Relaxed structures: amorphous Si94Mg6 oxide

A learned potential made each cell by melting and quenching, and DFT then relaxed it at 0 K.

A cell of the glass, with its volume free (Mg2O66Si32), relaxed in r2SCAN+rVV10:
100
Lattice="11.4621 0 0 0 11.4621 0 0 0 11.4621" pbc="T T T"
O 9.802 4.591 0.333
O 1.589 2.02 0.735
O 2.93 8.373 1.107
O 8.33 10.143 1.528
Si 4.797 11.261 1.528
O 3.544 0.751 1.825
O 6.237 0.433 1.851
Si 9.653 4.853 1.901
Si 1.99 1.157 2.037
O 8.31 5.733 2.262
Mg 9.448 8.85 2.278
O 0.94 11.412 2.273
O 10.922 5.77 2.429
O 4.654 9.91 2.403
Si 7.609 11.212 2.438
O 9.47 3.446 2.64
Si 3.423 8.884 2.566
O 8.543 1.003 2.851
O 11.022 9.288 3.129
O 1.883 2.001 3.424
O 3.957 7.609 3.375
O 2.225 9.543 3.37
Si 0.766 10.251 3.435
O 1.997 6 3.538
Si 9.234 2.204 3.631
O 8.155 7.903 3.601
Si 0.446 5.608 3.73
Si 7.94 6.241 3.76
O 7.169 10.428 3.82
O 0.415 4.031 4.004
O 10.705 1.719 4.128
Si 0.654 2.479 4.341
O 6.485 6.009 4.379
Si 3.06 6.817 4.464
Si 7.374 9.042 4.563
O 8.938 5.531 4.801
O 8.304 2.677 4.894
O 11.281 6.406 5.017
O 0.701 10.889 4.969
O 5.989 8.43 5.085
O 2.142 7.774 5.378
O 4.206 6.26 5.468
Si 5.727 6.852 5.591
O 8.481 9.228 5.758
O 1.018 2.453 5.936
Si 10.091 5.729 5.913
O 8.229 0.361 5.986
Si 7.778 1.891 6.2
O 2.058 4.883 6.27
O 6.153 1.838 6.352
O 10.714 4.319 6.44
Si 0.467 10.709 6.56
Si 0.789 3.865 6.678
Si 8.827 10.516 6.668
Si 1.958 8.133 6.913
O 10.361 10.834 6.974
O 6.252 6.862 7.075
O 0.793 9.21 7.078
O 9.515 6.513 7.179
O 1.373 0.296 7.407
O 3.358 8.826 7.4
O 8.452 2.447 7.58
O 3.827 1.438 7.757
Si 5.411 1.789 7.805
Si 2.197 5.353 7.864
O 1.637 6.869 7.876
O 7.901 10.178 8.006
Mg 6.943 8.252 8.177
O 1.131 4.134 8.27
O 5.624 3.287 8.372
Si 2.511 0.754 8.465
O 7.788 5.028 8.646
O 6.205 0.66 8.717
Si 8.949 6.211 8.708
O 3.503 5.27 8.787
Si 3.629 9.381 8.873
O 5.272 9.397 9.099
O 3.04 10.842 9.147
Si 8.744 2.295 9.186
Si 7.481 11.23 9.211
Si 6.657 4.109 9.331
O 8.306 7.531 9.279
O 8.754 0.7 9.506
O 10.259 5.583 9.492
O 1.884 1.737 9.591
O 10.126 2.951 9.645
O 3.084 8.36 9.993
O 7.535 2.945 10.064
Si 4.014 4.933 10.305
O 5.635 4.875 10.328
Si 10.617 4.303 10.413
O 7.166 10.262 10.469
Si 5.69 9.675 10.709
Si 1.845 2.823 10.814
O 3.292 3.58 10.818
O 0.697 3.983 10.803
O 3.621 6.146 11.304
Si 3.744 7.743 11.341
O 5.331 8.244 11.392
O 4.783 10.813 11.41
